Relaxed surfaces of SnZn2N2O (I-4m2)

Miller indices refer to the conventional cell with roughly a = 3.3 Å, c = 14.1 Å. A slab's termination, or an adsorbate's site, needn't be the most stable one. Unless it was free, the lattice is the bulk crystal's, which may come from another functional.

A (101) slab (10 N, 5 O, 5 Sn and 10 Zn atoms), relaxed in r2SCAN with the first 14 atoms held:
30
Lattice="3.3534 0 0 -1.6767 7.0789 0 0 0 29.7863" pbc="T T F"
Zn 1.677 1.1 11.515
O 0 2.149 11.771
Sn 1.677 5.49 12.586
N 0 6.666 12.872
Zn 0 2.802 13.656
N 1.677 3.917 13.928
Zn 1.677 0.306 14.773
O 0 1.355 15.029
Sn 1.677 4.696 15.844
N 0 5.872 16.13
Zn 0 2.007 16.914
N 1.677 3.123 17.186
Zn 0 6.59 18.031
O 0 0.561 18.287
Zn 0 4.621 7.338
N 1.677 5.425 7.37
O 0 2.897 8.503
Zn 1.677 2.007 8.622
Sn 1.677 6.261 9.208
N 1.677 0.343 9.611
Zn 0 3.658 10.456
N 1.677 4.732 10.669
Sn 1.677 3.934 19.084
N 0 5.081 19.418
Zn 0 1.189 20.195
N 1.677 2.336 20.449
Zn 0 5.932 21.377
O 1.677 6.83 21.481
Sn 1.677 3.338 22.235
N 0 4.268 22.785

A (116) slab (14 N, 7 O, 7 Sn and 14 Zn atoms), relaxed in r2SCAN:
42
Lattice="4.7425 0 0 0 9.8946 0 0 0 24.2638" pbc="T T F"
N 1.171 3.078 7.107
N 1.222 9.574 7.141
Sn 2.203 1.434 7.342
O 1.295 6.286 7.274
Zn 2.17 7.917 7.385
Zn 2.161 4.645 7.467
Zn 0.034 3.017 8.783
O 3.607 4.608 8.822
Zn 0.014 6.221 8.752
N 3.587 7.868 8.798
Sn 0.012 9.563 8.823
N 3.603 1.371 8.865
Zn 2.403 4.511 10.437
N 1.216 6.165 10.438
Zn 2.39 1.308 10.544
O 1.215 2.908 10.458
Sn 2.396 7.86 10.51
N 1.207 9.554 10.537
O 3.585 1.204 12.132
Zn 0.039 2.808 12.062
N 3.594 4.455 12.075
Sn 0.036 6.151 12.132
N 3.594 7.847 12.189
Zn 0.039 9.494 12.202
Zn 2.39 1.099 13.72
N 1.207 2.748 13.726
Sn 2.396 4.442 13.754
N 1.216 6.137 13.826
Zn 2.403 7.791 13.827
O 1.215 9.394 13.806
N 3.603 1.036 15.399
Sn 0.012 2.739 15.44
O 3.607 7.694 15.441
N 3.587 4.434 15.466
Zn 0.014 6.081 15.512
Zn 0.034 9.285 15.481
Zn 2.161 7.657 16.797
Sn 2.203 0.974 16.922
Zn 2.17 4.385 16.879
O 1.295 6.016 16.99
N 1.222 2.728 17.123
N 1.171 9.224 17.157

A (001) slab (8 N, 4 O, 4 Sn and 8 Zn atoms), relaxed in r2SCAN with the first 10 atoms held:
24
Lattice="4.7425 0 0 0 4.7425 0 0 0 28.0349" pbc="T T F"
Sn 0 0 11.659
Sn 2.371 2.371 11.659
N 1.186 1.186 12.869
N 3.557 3.557 12.869
Zn 2.371 0 14.017
Zn 0 2.371 14.017
O 3.557 1.186 15.098
O 1.186 3.557 15.098
Zn 0 0 16.178
Zn 2.371 2.371 16.178
Zn 0 0 7.783
O 1.215 1.215 8.202
O 3.527 3.527 8.202
Zn 2.371 0 9.287
Zn 0 2.371 9.287
N 3.559 1.183 10.449
N 1.183 3.559 10.449
N 1.18 1.18 17.323
N 3.562 3.562 17.323
Sn 2.371 0 18.541
Sn 0 2.371 18.541
N 3.601 1.141 19.775
N 1.141 3.601 19.775
Zn 2.371 2.371 20.381

A (103) slab (10 N, 5 O, 5 Sn and 10 Zn atoms), relaxed in r2SCAN with the first 8 atoms held:
30
Lattice="3.3534 0 0 -1.6767 8.5206 0 0 0 25.8603" pbc="T T F"
N 0 5.538 10.6
Sn 1.677 2.582 12.592
Zn 0 5.475 12.631
Zn 1.677 8.209 12.553
N 1.677 0.615 13.231
N 0 3.558 13.307
O 1.677 6.347 13.269
Zn 1.677 6.229 15.26
Sn 1.677 6.489 6.759
Zn 0 3.612 7.483
Zn 1.677 0.72 7.631
O 0 1.698 7.799
N 1.677 4.524 7.78
N 0 7.349 7.815
Zn 0 7.405 9.839
Sn 1.677 4.602 9.876
Zn 0 1.654 9.961
N 1.677 2.609 10.495
O 1.677 8.3 10.517
Sn 1.677 0.584 15.324
Zn 0 3.501 15.384
O 1.677 4.372 15.911
N 0 7.142 15.906
N 0 1.58 15.967
Zn 1.677 4.237 18.045
Sn 0 7.113 18.044
Zn 0 1.528 18.107
O 1.677 2.383 18.394
N 0 5.118 18.405
N 1.677 8.138 18.54

A (100) slab (14 N, 7 O, 7 Sn and 14 Zn atoms), relaxed in r2SCAN:
42
Lattice="3.3534 0 0 0 13.7549 0 0 0 24.3403" pbc="T T F"
N 0 8.069 7.018
N 0 12.387 7.129
O 0 3.468 7.205
Sn 1.677 7.011 7.288
Zn 1.677 11.593 7.29
Zn 1.677 2.609 7.431
Sn 0 13.686 8.678
N 1.677 1.163 8.767
N 1.677 5.668 8.831
Zn 0 9.261 8.829
O 1.677 10.207 8.836
Zn 0 4.52 8.855
Zn 1.677 2.266 10.48
O 0 3.395 10.49
Sn 1.677 6.869 10.54
N 0 8.065 10.499
Zn 1.677 11.421 10.479
N 0 12.547 10.467
N 1.677 1.181 12.17
Zn 0 4.434 12.17
N 1.677 5.609 12.17
Zn 0 9.27 12.17
O 1.677 10.312 12.17
Sn 0 13.712 12.17
Sn 1.677 6.869 13.8
N 0 8.065 13.842
Zn 1.677 2.266 13.861
O 0 3.395 13.851
Zn 1.677 11.421 13.861
N 0 12.547 13.873
Zn 0 4.52 15.485
N 1.677 5.668 15.509
Zn 0 9.261 15.511
O 1.677 10.207 15.504
N 1.677 1.163 15.573
Sn 0 13.686 15.662
Zn 1.677 2.609 16.909
O 0 3.468 17.135
Sn 1.677 7.011 17.052
Zn 1.677 11.593 17.05
N 0 12.387 17.212
N 0 8.069 17.322
